Relaxed surfaces of La3Co4Si2Ge2 (I4/mmm)

Miller indices refer to the conventional cell with roughly a = 4.1 Å, c = 24.7 Å. A slab's termination, or an adsorbate's site, needn't be the most stable one. Unless it was free, the lattice is the bulk crystal's, which may come from another functional.

A (001) slab (8 Co, 4 Ge, 6 La and 4 Si atoms), relaxed in RPBE:
22
Lattice="5.7725 0 0 0 5.8601 0 0 0 25.2856" pbc="T T F"
La 0 0 7.883
La 2.886 2.93 7.883
Ge 2.886 0 8.892
Ge 0 2.93 8.892
Co 1.443 1.465 10.163
Co 4.329 1.465 10.163
Co 1.443 4.395 10.163
Co 4.329 4.395 10.163
Si 0 0 11.297
Si 2.886 2.93 11.297
La 2.886 0 12.643
La 0 2.93 12.643
Si 0 0 13.988
Si 2.886 2.93 13.988
Co 1.443 1.465 15.123
Co 4.329 1.465 15.123
Co 1.443 4.395 15.123
Co 4.329 4.395 15.123
Ge 2.886 0 16.393
Ge 0 2.93 16.393
La 0 0 17.402
La 2.886 2.93 17.402

A (001) slab with H added as an adsorbate (8 Co, 4 Ge, 1 H, 6 La and 4 Si atoms, net moment 0.1 μB), relaxed in RPBE with the first 14 atoms held:
23
Lattice="5.7725 0 0 0 5.8601 0 0 0 25.2856" pbc="T T F"
La 0 0 6.633
La 2.886 2.93 6.633
Ge 2.886 0 7.642
Ge 0 2.93 7.642
Co 1.443 1.465 8.913
Co 4.329 1.465 8.913
Co 1.443 4.395 8.913
Co 4.329 4.395 8.913
Si 0 0 10.047
Si 2.886 2.93 10.047
La 2.886 0 11.393
La 0 2.93 11.393
Si 0 0 12.738
Si 2.886 2.93 12.738
Co 1.443 4.395 13.801
Co 1.443 1.465 13.86
Co 4.329 1.465 13.901
Co 4.329 4.395 13.855
Ge 0.049 2.982 15.115
Ge 2.837 5.808 15.115
La 5.679 0.098 16.263
La 2.98 2.832 16.263
H 4.329 1.465 17.688

A (001) slab with N added as an adsorbate (8 Co, 4 Ge, 6 La, 1 N and 4 Si atoms), relaxed in RPBE with the first 14 atoms held:
23
Lattice="5.7725 0 0 0 5.8601 0 0 0 25.2856" pbc="T T F"
La 0 0 6.633
La 2.886 2.93 6.633
Ge 2.886 0 7.642
Ge 0 2.93 7.642
Co 1.443 1.465 8.913
Co 4.329 1.465 8.913
Co 1.443 4.395 8.913
Co 4.329 4.395 8.913
Si 0 0 10.047
Si 2.886 2.93 10.047
La 2.886 0 11.393
La 0 2.93 11.393
Si 0 0 12.738
Si 2.886 2.93 12.738
Co 1.485 1.421 13.813
Co 4.306 1.432 13.861
Co 1.472 4.42 13.864
Co 4.307 4.42 13.872
Ge 5.754 2.946 14.994
Ge 2.893 5.853 15.207
La 0.01 0.206 16.363
La 2.706 2.922 16.353
N 0.426 2.487 16.849

A (001) slab with N added as an adsorbate (8 Co, 4 Ge, 6 La, 1 N and 4 Si atoms), relaxed in RPBE with the first 14 atoms held:
23
Lattice="5.7725 0 0 0 5.8601 0 0 0 25.2856" pbc="T T F"
La 0 0 6.633
La 2.886 2.93 6.633
Ge 2.886 0 7.642
Ge 0 2.93 7.642
Co 1.443 1.465 8.913
Co 4.329 1.465 8.913
Co 1.443 4.395 8.913
Co 4.329 4.395 8.913
Si 0 0 10.047
Si 2.886 2.93 10.047
La 2.886 0 11.393
La 0 2.93 11.393
Si 0 0 12.738
Si 2.886 2.93 12.738
Co 1.481 1.428 13.838
Co 1.481 4.432 13.838
Co 4.305 1.434 13.864
Co 4.305 4.426 13.864
Ge 5.745 2.93 14.998
Ge 2.9 0 15.213
La 0.027 0 16.293
La 2.694 2.93 16.392
N 0.399 2.93 16.869
